Relaxed structures: I41/amd In2S3(001) on Pm-3m SrTiO3(100)

1 cell of In2S3(001) on 4 of SrTiO3(100), with [100] along [010]; the film is strained by +2.1% and +2.1% in the plane and −2.7% along its normal. The learned potential PET-MAD placed the film on the substrate, for up to three pairs of terminations. DFT then relaxed up to 6 Å on each side of the interface, with the rest of the substrate held and the rest of the film rigid, and the same atoms of each slab alone.

The strained slab of I41/amd In2S3(001) alone (24 In and 36 S atoms), relaxed in r2SCAN+rVV10:
60
Lattice="7.804 0 0 0 7.804 0 0 0 34.56" pbc="T T F"
S 0.006 0.25 6.505
S 0.007 3.669 6.504
S 3.909 0.221 6.837
S 3.909 3.698 6.838
In 1.954 1.96 7.005
In 5.862 1.96 7.003
In 0.006 5.862 7.762
S 2.01 5.86 9.326
S 5.807 5.86 9.327
In 3.909 3.976 9.353
In 3.908 7.744 9.351
S 2.085 1.958 9.522
S 5.732 1.959 9.52
In 0.006 1.958 10.85
S 3.905 4.018 11.888
S 3.909 7.705 11.887
In 2.121 5.859 11.984
In 5.694 5.864 11.988
S 0.009 4.103 12.079
S 0.001 7.616 12.077
S 1.767 5.862 14.567
S 6.054 5.858 14.568
In 0.013 0.168 14.66
In 0.004 3.745 14.659
S 1.849 1.957 14.759
S 5.971 1.957 14.759
In 3.91 5.86 15.842
S 0.013 0.086 17.28
S 3.913 0.089 17.274
In 1.957 1.959 17.277
In 5.862 1.955 17.277
S 0.002 3.827 17.28
S 3.904 3.826 17.269
In 0.009 5.859 18.713
S 2.068 1.955 19.795
S 5.752 1.956 19.794
In 3.916 0.167 19.893
In 3.903 3.744 19.889
S 2.154 5.855 19.986
S 5.668 5.861 19.983
S 3.909 4.1 22.471
S 3.907 7.618 22.474
In 1.796 5.864 22.567
In 6.022 5.855 22.566
S 0.005 4.017 22.664
S 0.008 7.701 22.665
In 3.909 1.958 23.745
S 1.818 1.955 25.029
S 6 1.955 25.033
In 0.007 3.987 25.2
S 1.906 5.859 25.227
S 5.91 5.857 25.226
In 0.005 7.728 25.201
In 3.908 5.861 26.796
In 1.959 1.957 27.537
In 5.849 1.957 27.541
S 0.003 0.215 27.71
S 0.002 3.699 27.709
S 3.904 0.247 28.054
S 3.906 3.67 28.05

The interface (24 In, 60 O, 36 S, 20 Sr and 20 Ti atoms), relaxed in r2SCAN+rVV10:
160
Lattice="7.804 0 0 0 7.804 0 0 0 56" pbc="T T F"
O 1.948 1.948 7.336
O 5.85 1.948 7.336
O 1.948 5.85 7.336
O 5.85 5.85 7.336
Sr 0.004 0.002 7.545
Sr 3.906 0.002 7.545
Sr 0.004 3.904 7.545
Sr 3.906 3.904 7.545
Ti 1.952 1.952 9.237
Ti 5.854 1.952 9.237
Ti 1.952 5.854 9.237
Ti 5.854 5.854 9.237
O 3.901 1.949 9.282
O 7.803 1.949 9.282
O 1.95 3.9 9.281
O 5.852 3.9 9.281
O 3.901 5.851 9.282
O 7.803 5.851 9.282
O 1.95 7.802 9.281
O 5.852 7.802 9.281
O 1.95 1.949 11.248
O 5.852 1.949 11.248
O 1.95 5.851 11.248
O 5.852 5.851 11.248
Sr 0.002 0.001 11.29
Sr 3.904 0.001 11.29
Sr 0.002 3.903 11.29
Sr 3.904 3.903 11.29
O 1.951 0 13.183
O 5.853 0 13.183
O 0 1.951 13.183
Ti 1.951 1.951 13.183
O 3.902 1.951 13.183
Ti 5.853 1.951 13.183
O 1.951 3.902 13.183
O 5.853 3.902 13.183
O 0 5.853 13.183
Ti 1.951 5.853 13.183
O 3.902 5.853 13.183
Ti 5.853 5.853 13.183
Sr 0 0 15.134
Sr 3.902 0 15.134
O 1.951 1.951 15.134
O 5.853 1.951 15.134
Sr 0 3.902 15.134
Sr 3.902 3.902 15.134
O 1.951 5.853 15.134
O 5.853 5.853 15.134
O 1.951 0 17.085
O 5.853 0 17.085
O 0 1.951 17.085
Ti 1.951 1.951 17.085
O 3.902 1.951 17.085
Ti 5.853 1.951 17.085
O 1.951 3.902 17.085
O 5.853 3.902 17.085
O 0 5.853 17.085
Ti 1.951 5.853 17.085
O 3.902 5.853 17.085
Ti 5.853 5.853 17.085
Sr 0 0 19.036
Sr 3.902 0 19.036
O 1.951 1.951 19.036
O 5.853 1.951 19.036
Sr 0 3.902 19.036
Sr 3.902 3.902 19.036
O 1.951 5.853 19.036
O 5.853 5.853 19.036
O 0.003 1.872 20.941
O 0.003 5.923 20.942
Ti 1.933 1.976 20.978
O 3.909 2.016 21.014
Ti 5.846 1.977 20.972
O 1.886 3.895 20.972
O 5.926 3.897 20.966
O 3.909 5.781 21.021
Ti 1.933 5.871 20.98
Ti 5.848 5.872 20.976
O 2.029 7.795 20.972
O 5.782 7.798 20.988
Sr 3.862 0.028 22.921
Sr 7.797 0.035 22.924
O 1.885 1.921 22.927
O 5.947 1.954 22.932
O 1.876 5.831 22.933
O 5.953 5.821 22.939
Sr 3.902 3.944 22.987
Sr 7.788 3.928 22.952
O 3.93 1.79 24.73
O 3.927 5.983 24.731
Ti 5.743 1.955 24.818
Ti 1.942 2.053 24.845
O 2.17 3.856 24.831
Ti 5.769 5.972 24.826
O 1.78 7.765 24.817
O 6.047 7.784 24.774
O 5.724 3.863 24.883
Ti 1.937 5.975 24.851
O 0.039 2.262 24.993
O 0.036 5.499 25.011
In 7.58 3.902 26.536
S 5.87 2.112 27.432
S 2.028 2.159 27.386
S 2.021 5.565 27.365
S 5.831 5.644 27.424
In 3.964 3.861 27.626
In 2.187 7.762 28.52
S 0.058 3.884 29.87
S 0.095 7.774 29.948
In 6.12 1.951 30.019
In 6.107 5.807 30.02
S 4.228 7.779 29.965
S 4.183 3.877 30.15
In 1.987 3.877 31.423
S 6.037 1.819 32.523
S 6.033 5.936 32.525
In 0.018 7.782 32.624
In 4.249 7.777 32.621
S 2.129 1.73 32.714
S 2.136 6.021 32.715
S 0.377 7.776 35.205
S 3.895 7.78 35.203
In 2.14 2.086 35.297
In 2.131 5.663 35.295
S 0.295 3.875 35.396
S 3.977 3.875 35.395
In 6.037 7.778 36.478
S 2.14 2.004 37.916
S 6.041 2.007 37.91
In 0.186 3.873 37.913
In 4.085 3.877 37.914
S 2.129 5.745 37.916
S 6.031 5.744 37.906
In 2.137 7.777 39.35
S 0.076 3.874 40.431
S 4.196 3.873 40.432
In 6.043 2.085 40.529
In 6.031 5.662 40.526
S 4.282 7.773 40.622
S 7.795 7.779 40.62
S 6.035 1.732 43.111
S 6.037 6.018 43.108
In 0.346 7.773 43.202
In 3.923 7.782 43.203
S 2.136 1.815 43.302
S 2.133 5.935 43.3
In 6.037 3.876 44.382
S 0.324 3.873 45.669
S 3.945 3.873 45.665
In 2.133 1.842 45.838
In 2.135 5.905 45.836
S 0.234 7.775 45.862
S 4.034 7.777 45.864
In 6.036 7.779 47.433
In 0.173 3.875 48.178
In 4.087 3.875 48.174
S 2.131 2.133 48.347
S 2.13 5.617 48.346
S 6.032 2.165 48.691
S 6.034 5.588 48.687
